Relaxed structures from a DFT study of Si2H6 adsorbed on α-cristobalite SiO2(101) with 4.9 Si-CH3 per nm²

They can include metastable forms and reference structures, such as a clean host or a free molecule. Learned potentials proposed many of the starting structures, and made any amorphous part.

A slab (C8H38O56Si34), relaxed in r2SCAN+rVV10 with the first 40 atoms held:
136
Lattice="12.8567 0 0 -2.0524 12.6918 0 0 0 30" pbc="T T F"
H 7.08 2.814 5
H 3.353 5.987 5
H -0.375 9.16 5
H 8.755 12.333 5
H 1.73 0.184 5.474
H 10.859 3.357 5.474
H 7.132 6.53 5.474
H 3.405 9.703 5.474
O 5.86 1.102 6.332
O 2.133 4.275 6.332
O 11.262 7.448 6.332
O 7.535 10.621 6.332
Si 6.589 2.542 6.355
Si 2.862 5.715 6.355
Si -0.866 8.888 6.355
Si 8.264 12.061 6.355
Si 2.254 0.294 6.843
O 9.267 0.518 6.773
Si 11.383 3.467 6.843
O 5.539 3.691 6.773
Si 7.656 6.64 6.843
O 1.812 6.864 6.773
Si 3.929 9.813 6.843
O 10.941 10.037 6.773
O 0 2.816 6.898
O 9.129 5.989 6.898
O 5.402 9.162 6.898
O 1.675 12.335 6.898
Si 5.232 0.017 7.345
O 2.383 1.84 7.29
Si 1.505 3.19 7.345
O 11.512 5.013 7.29
Si 10.634 6.363 7.345
O 7.785 8.186 7.29
Si 6.907 9.536 7.345
O 4.058 11.358 7.29
O 7.806 2.577 7.414
O 4.078 5.75 7.414
O 0.351 8.923 7.414
O 9.48 12.096 7.414
Si 9.104 1.719 7.846
Si 5.375 4.893 7.84
Si 1.648 8.066 7.842
Si 10.777 11.239 7.84
O 10.408 2.673 7.865
O 6.68 5.845 7.865
O 2.954 9.018 7.865
O -0.774 12.191 7.865
O 5.27 0.632 8.841
O 1.552 3.815 8.838
O 10.673 6.98 8.841
O 6.956 10.145 8.843
O 8.906 1.13 9.335
O 5.156 4.29 9.317
O 1.434 7.471 9.324
O 10.559 10.639 9.318
Si 4.734 0.363 10.338
O 0.25 2.108 10.326
Si 1.007 3.534 10.329
Si 10.136 6.708 10.338
Si 6.415 9.884 10.339
O 9.385 5.28 10.361
O 5.65 8.463 10.375
O 1.934 11.626 10.37
O 5.388 11.062 10.739
Si 9.536 1.281 10.815
O 3.7 1.527 10.761
O 7.267 3.762 10.816
Si 5.805 4.445 10.785
O -0.027 4.696 10.762
O 3.543 6.938 10.829
Si 2.079 7.618 10.796
O 9.105 7.875 10.765
O -0.184 10.108 10.815
Si -1.646 10.792 10.786
O 11.001 0.605 10.875
O 5.963 5.998 11.211
O 2.23 9.169 11.237
O -1.487 12.345 11.211
Si 12.51 0.992 11.342
O 9.68 2.831 11.26
O 5.949 0.403 11.408
O 2.211 3.556 11.414
Si 8.749 4.163 11.353
O 11.349 6.738 11.411
Si 5.033 7.325 11.351
O 7.621 9.913 11.421
Si 1.301 10.499 11.351
O 4.831 3.701 11.834
O 1.108 6.863 11.84
O 10.24 10.047 11.837
Si 5.209 12.24 11.843
O 8.558 0.525 11.855
Si 3.538 2.721 11.851
Si -0.191 5.891 11.851
Si 8.944 9.071 11.856
C 12.528 1.602 13.086
C 8.63 4.763 13.091
H 7.875 5.549 13.146
C 4.96 7.867 13.113
C 1.196 11.07 13.103
H 0.358 11.762 13.209
H 11.612 2.158 13.295
H 0.513 2.268 13.281
H 4.127 8.557 13.254
H 5.87 8.371 13.439
H 2.096 11.585 13.44
H 9.567 5.168 13.474
C 4.996 11.543 13.533
C 3.38 2.084 13.571
H 11.697 4.5 13.646
C -0.376 5.253 13.569
C 8.79 8.427 13.573
H 4.164 10.84 13.568
H 2.579 1.353 13.675
H 8.314 3.95 13.747
H 7.969 7.719 13.683
H 12.589 0.768 13.787
H 4.795 7.005 13.763
H 1.017 10.222 13.767
H 5.896 11.002 13.83
H 8.402 11.919 13.815
H 4.315 1.604 13.869
H 0.561 4.797 13.898
H 9.713 7.916 13.856
H 3.188 2.902 14.269
H -0.612 6.066 14.258
H 8.63 9.245 14.279
H 4.811 12.328 14.269
H 8.045 1.71 14.991
H 10.229 2.691 15.243
Si 8.283 12.193 15.268
Si 9.349 1.58 15.687
H 7.467 11.119 15.893
H 9.639 12.149 15.878
H 9.117 1.731 17.147

A slab (C8H38O56Si34), relaxed in r2SCAN+rVV10 with the first 40 atoms held:
136
Lattice="12.8567 0 0 -2.0524 12.6918 0 0 0 30" pbc="T T F"
H 7.08 2.814 5
H 3.353 5.987 5
H -0.375 9.16 5
H 8.755 12.333 5
H 1.73 0.184 5.474
H 10.859 3.357 5.474
H 7.132 6.53 5.474
H 3.405 9.703 5.474
O 5.86 1.102 6.332
O 2.133 4.275 6.332
O 11.262 7.448 6.332
O 7.535 10.621 6.332
Si 6.589 2.542 6.355
Si 2.862 5.715 6.355
Si -0.866 8.888 6.355
Si 8.264 12.061 6.355
Si 2.254 0.294 6.843
O 9.267 0.518 6.773
Si 11.383 3.467 6.843
O 5.539 3.691 6.773
Si 7.656 6.64 6.843
O 1.812 6.864 6.773
Si 3.929 9.813 6.843
O 10.941 10.037 6.773
O 0 2.816 6.898
O 9.129 5.989 6.898
O 5.402 9.162 6.898
O 1.675 12.335 6.898
Si 5.232 0.017 7.345
O 2.383 1.84 7.29
Si 1.505 3.19 7.345
O 11.512 5.013 7.29
Si 10.634 6.363 7.345
O 7.785 8.186 7.29
Si 6.907 9.536 7.345
O 4.058 11.358 7.29
O 7.806 2.577 7.414
O 4.078 5.75 7.414
O 0.351 8.923 7.414
O 9.48 12.096 7.414
Si 9.103 1.72 7.841
Si 5.375 4.893 7.843
Si 1.649 8.066 7.841
Si 10.777 11.239 7.841
O 10.408 2.672 7.865
O 6.681 5.845 7.865
O 2.953 9.02 7.865
O -0.774 12.191 7.865
O 5.279 0.625 8.842
O 1.546 3.803 8.842
O 10.675 6.98 8.841
O 6.949 10.168 8.835
O 8.889 1.122 9.321
O 5.161 4.306 9.329
O 1.447 7.463 9.322
O 10.563 10.642 9.322
Si 4.735 0.372 10.338
Si 1.009 3.541 10.341
Si 10.136 6.708 10.338
O 5.653 8.455 10.316
Si 6.405 9.884 10.326
O 0.256 2.114 10.375
O 9.384 5.28 10.357
O 1.91 11.648 10.384
O 3.717 1.559 10.732
O 10.999 0.595 10.828
Si 9.535 1.273 10.792
O 7.266 3.773 10.836
Si 5.805 4.458 10.802
O -0.021 4.712 10.756
Si 2.084 7.626 10.796
O 9.1 7.871 10.762
O -0.188 10.108 10.832
Si -1.651 10.792 10.794
O 5.369 11.041 10.77
O 3.547 6.946 10.858
O 9.684 2.825 11.228
O 5.962 6.01 11.238
O 2.239 9.182 11.213
O -1.494 12.343 11.229
Si 8.761 4.158 11.349
Si 5.046 7.351 11.34
O 5.945 0.399 11.414
Si 12.488 0.983 11.354
O 2.22 3.578 11.416
O 11.344 6.742 11.415
O 7.612 9.906 11.406
Si 1.3 10.502 11.356
O 8.563 0.52 11.837
Si 3.54 2.73 11.844
O 1.102 6.886 11.841
Si 8.933 9.067 11.85
O 10.229 10.043 11.838
O 4.832 3.713 11.855
Si -0.189 5.902 11.85
Si 5.21 12.243 11.854
C 12.408 1.548 13.109
C 8.689 4.742 13.096
C 5.042 8 13.072
C 1.224 11.032 13.122
H 11.594 2.265 13.226
H 7.879 5.466 13.204
H 5.814 8.756 13.225
H 4.078 8.457 13.304
H 0.361 11.683 13.279
H 0.471 2.03 13.442
H 9.61 5.224 13.422
H 2.114 11.575 13.441
H 2.592 1.232 13.54
C 3.351 2.014 13.53
C -0.356 5.247 13.562
C 8.749 8.434 13.569
C 5.031 11.625 13.579
H 11.667 4.553 13.662
H 3.091 5.522 13.748
H 7.912 7.742 13.669
H 4.252 10.868 13.672
H 12.207 0.702 13.77
H 8.48 3.907 13.77
H 0.556 4.713 13.838
H 5.22 7.2 13.792
H 1.105 10.159 13.768
H 4.295 1.57 13.852
H 9.658 7.911 13.872
H 5.971 11.184 13.916
H 3.064 2.767 14.266
H -0.498 6.06 14.278
H 8.591 9.261 14.265
H 4.79 12.45 14.254
H 5.804 3.525 15.068
Si 3.308 5.509 15.217
H 6.478 5.819 15.372
H 2.321 4.585 15.835
Si 5.471 4.796 15.757
H 3.067 6.873 15.755
H 5.571 4.583 17.224

A slab (C8H38O56Si34), relaxed in r2SCAN+rVV10 with the first 40 atoms held:
136
Lattice="12.8567 0 0 -2.0524 12.6918 0 0 0 30" pbc="T T F"
H 7.08 2.814 5
H 3.353 5.987 5
H -0.375 9.16 5
H 8.755 12.333 5
H 1.73 0.184 5.474
H 10.859 3.357 5.474
H 7.132 6.53 5.474
H 3.405 9.703 5.474
O 5.86 1.102 6.332
O 2.133 4.275 6.332
O 11.262 7.448 6.332
O 7.535 10.621 6.332
Si 6.589 2.542 6.355
Si 2.862 5.715 6.355
Si -0.866 8.888 6.355
Si 8.264 12.061 6.355
Si 2.254 0.294 6.843
O 9.267 0.518 6.773
Si 11.383 3.467 6.843
O 5.539 3.691 6.773
Si 7.656 6.64 6.843
O 1.812 6.864 6.773
Si 3.929 9.813 6.843
O 10.941 10.037 6.773
O 0 2.816 6.898
O 9.129 5.989 6.898
O 5.402 9.162 6.898
O 1.675 12.335 6.898
Si 5.232 0.017 7.345
O 2.383 1.84 7.29
Si 1.505 3.19 7.345
O 11.512 5.013 7.29
Si 10.634 6.363 7.345
O 7.785 8.186 7.29
Si 6.907 9.536 7.345
O 4.058 11.358 7.29
O 7.806 2.577 7.414
O 4.078 5.75 7.414
O 0.351 8.923 7.414
O 9.48 12.096 7.414
Si 9.103 1.72 7.841
Si 5.375 4.893 7.843
Si 1.649 8.065 7.841
Si 10.777 11.239 7.841
O 10.408 2.672 7.865
O 6.681 5.845 7.865
O 2.953 9.019 7.865
O -0.774 12.191 7.865
O 5.28 0.623 8.843
O 1.547 3.803 8.843
O 10.675 6.98 8.841
O 6.949 10.168 8.835
O 8.889 1.121 9.321
O 5.161 4.306 9.33
O 1.447 7.462 9.322
O 10.562 10.642 9.322
Si 4.736 0.371 10.339
Si 1.01 3.54 10.341
Si 10.136 6.707 10.337
O 5.653 8.454 10.314
Si 6.405 9.883 10.326
O 0.259 2.112 10.374
O 9.384 5.279 10.356
O 1.911 11.648 10.387
O 3.719 1.559 10.732
O 11 0.594 10.825
Si 9.536 1.272 10.791
O 7.266 3.772 10.836
Si 5.806 4.459 10.802
O -0.021 4.709 10.757
Si 2.084 7.625 10.796
O 9.1 7.869 10.762
O -0.189 10.107 10.829
Si -1.651 10.791 10.794
O 5.37 11.04 10.77
O 3.547 6.945 10.857
O 9.684 2.824 11.226
O 5.962 6.011 11.239
O 2.238 9.18 11.213
O -1.494 12.342 11.23
Si 8.761 4.157 11.348
Si 5.046 7.351 11.339
O 5.946 0.398 11.415
Si 12.489 0.981 11.353
O 2.22 3.577 11.417
O 11.345 6.74 11.415
O 7.612 9.904 11.406
Si 1.299 10.5 11.356
O 8.565 0.519 11.836
Si 3.541 2.73 11.844
O 1.103 6.883 11.841
Si 8.933 9.065 11.85
O 10.229 10.042 11.837
O 4.833 3.714 11.855
Si -0.189 5.9 11.85
Si 5.211 12.242 11.854
C 12.404 1.547 13.107
C 8.692 4.74 13.096
C 5.038 8.004 13.069
C 1.218 11.027 13.123
H 11.6 2.277 13.218
H 7.869 5.448 13.211
H 5.837 8.728 13.233
H 4.089 8.5 13.28
H 0.362 11.686 13.276
H 0.472 2.015 13.447
H 9.606 5.242 13.413
H 2.113 11.558 13.45
H 2.594 1.229 13.54
C 3.354 2.011 13.529
C -0.355 5.246 13.563
C 8.75 8.431 13.569
C 5.035 11.625 13.58
H 11.66 4.562 13.668
H 7.925 7.725 13.665
H 4.251 10.876 13.678
H 12.184 0.704 13.765
H 4.299 1.564 13.847
H 8.508 3.902 13.772
H 0.552 4.701 13.833
H 3.078 5.508 13.758
H 5.17 7.199 13.793
H 1.085 10.153 13.765
H 9.666 7.923 13.877
H 5.974 11.175 13.911
H 3.071 2.763 14.268
H -0.482 6.06 14.28
H 8.575 9.255 14.264
H 4.807 12.452 14.256
H 5.797 3.524 15.095
Si 3.297 5.504 15.226
H 6.465 5.825 15.357
H 2.315 4.578 15.85
Si 5.465 4.806 15.765
H 3.05 6.869 15.757
H 5.574 4.618 17.235
